Relaxed surfaces of Er2RhAl4Ge2 (I4/mmm)

Miller indices refer to the conventional cell with roughly a = 4.2 Å, c = 19.6 Å. A slab's termination, or an adsorbate's site, needn't be the most stable one. Unless it was free, the lattice is the bulk crystal's, which may come from another functional.

A (001) slab (4 Al, 2 Er, 2 Ge and 1 Rh atoms), relaxed in RPBE:
9
Lattice="4.2138 0 0 0 4.2138 0 0 0 22.5936" pbc="T T F"
Er 0 0 7.787
Ge 2.107 2.107 7.933
Al 2.107 0 9.931
Al 0 2.107 9.931
Rh 0 0 11.297
Al 2.107 0 12.663
Al 0 2.107 12.663
Ge 2.107 2.107 14.66
Er 0 0 14.807

A (001) slab with Cl added as an adsorbate (8 Al, 1 Cl, 4 Er, 4 Ge and 2 Rh atoms), relaxed in RPBE with the first 10 atoms held:
19
Lattice="4.2138 4.2138 0 -4.2138 4.2138 0 0 0 22.5936" pbc="T T F"
Er 0 0 6.537
Er 0 4.214 6.537
Ge -2.107 2.107 6.683
Ge 2.107 2.107 6.683
Al 0 2.107 8.681
Al -2.107 4.214 8.681
Al 2.107 4.214 8.681
Al 0 6.321 8.681
Rh 0 0 10.047
Rh 0 4.214 10.047
Al 0 2.09 11.414
Al -2.124 4.213 11.414
Al 2.124 4.213 11.414
Al 0 6.338 11.414
Ge 2.109 2.109 13.283
Ge 2.106 6.32 13.283
Er 0 4.214 13.599
Er 0.001 0.001 13.888
Cl 0.007 0.007 16.339

A (001) slab with Cl added as an adsorbate (8 Al, 1 Cl, 4 Er, 4 Ge and 2 Rh atoms), relaxed in RPBE with the first 10 atoms held:
19
Lattice="4.2138 4.2138 0 -4.2138 4.2138 0 0 0 22.5936" pbc="T T F"
Er 0 0 6.537
Er 0 4.214 6.537
Ge -2.107 2.107 6.683
Ge 2.107 2.107 6.683
Al 0 2.107 8.681
Al -2.107 4.214 8.681
Al 2.107 4.214 8.681
Al 0 6.321 8.681
Rh 0 0 10.047
Rh 0 4.214 10.047
Al 0 2.107 11.417
Al -2.107 4.214 11.409
Al 2.107 4.214 11.418
Al 0 6.321 11.417
Ge 2.107 2.267 13.266
Ge 2.107 6.161 13.266
Er -4.023 4.214 13.77
Er -0.19 4.214 13.77
Cl -2.107 4.214 15.804

A (001) slab with OH added as an adsorbate (8 Al, 4 Er, 4 Ge, 1 H, 1 O and 2 Rh atoms), relaxed in RPBE with the first 10 atoms held:
20
Lattice="4.2138 4.2138 0 -4.2138 4.2138 0 0 0 22.5936" pbc="T T F"
Er 0 0 6.537
Er 0 4.214 6.537
Ge -2.107 2.107 6.683
Ge 2.107 2.107 6.683
Al 0 2.107 8.681
Al -2.107 4.214 8.681
Al 2.107 4.214 8.681
Al 0 6.321 8.681
Rh 0 0 10.047
Rh 0 4.214 10.047
Al 0 2.084 11.415
Al -2.13 4.214 11.415
Al 2.13 4.214 11.415
Al 0 6.344 11.416
Ge -2.108 2.109 13.283
Ge 2.108 2.109 13.283
Er 0 4.216 13.555
Er 0 0.005 13.964
O 0 0.03 15.964
H 0 0.088 16.924

A (001) slab with OH added as an adsorbate (8 Al, 4 Er, 4 Ge, 1 H, 1 O and 2 Rh atoms), relaxed in RPBE with the first 10 atoms held:
20
Lattice="4.2138 4.2138 0 -4.2138 4.2138 0 0 0 22.5936" pbc="T T F"
Er 0 0 6.537
Er 0 4.214 6.537
Ge -2.107 2.107 6.683
Ge 2.107 2.107 6.683
Al 0 2.107 8.681
Al -2.107 4.214 8.681
Al 2.107 4.214 8.681
Al 0 6.321 8.681
Rh 0 0 10.047
Rh 0 4.214 10.047
Al -0.004 2.107 11.397
Al -2.105 4.222 11.428
Al 2.109 4.206 11.428
Al 0.004 6.321 11.425
Ge -1.883 6.321 13.286
Ge 1.883 6.321 13.28
Er 0.018 0.327 13.809
Er 0.018 3.888 13.809
O -0.018 2.107 15.322
H -0.862 2.107 15.81

A (001) slab (8 Al, 4 Er, 4 Ge and 2 Rh atoms), relaxed in RPBE with the first 10 atoms held:
18
Lattice="4.2138 4.2138 0 -4.2138 4.2138 0 0 0 22.5936" pbc="T T F"
Er 0 0 6.537
Er 0 4.214 6.537
Ge -2.107 2.107 6.683
Ge 2.107 2.107 6.683
Al 0 2.107 8.681
Al -2.107 4.214 8.681
Al 2.107 4.214 8.681
Al 0 6.321 8.681
Rh 0 0 10.047
Rh 0 4.214 10.047
Al 0 2.107 11.405
Al -2.107 4.214 11.405
Al 2.107 4.214 11.405
Al 0 6.321 11.405
Ge -2.107 2.107 13.394
Ge 2.107 2.107 13.394
Er 0 0 13.548
Er 0 4.214 13.547
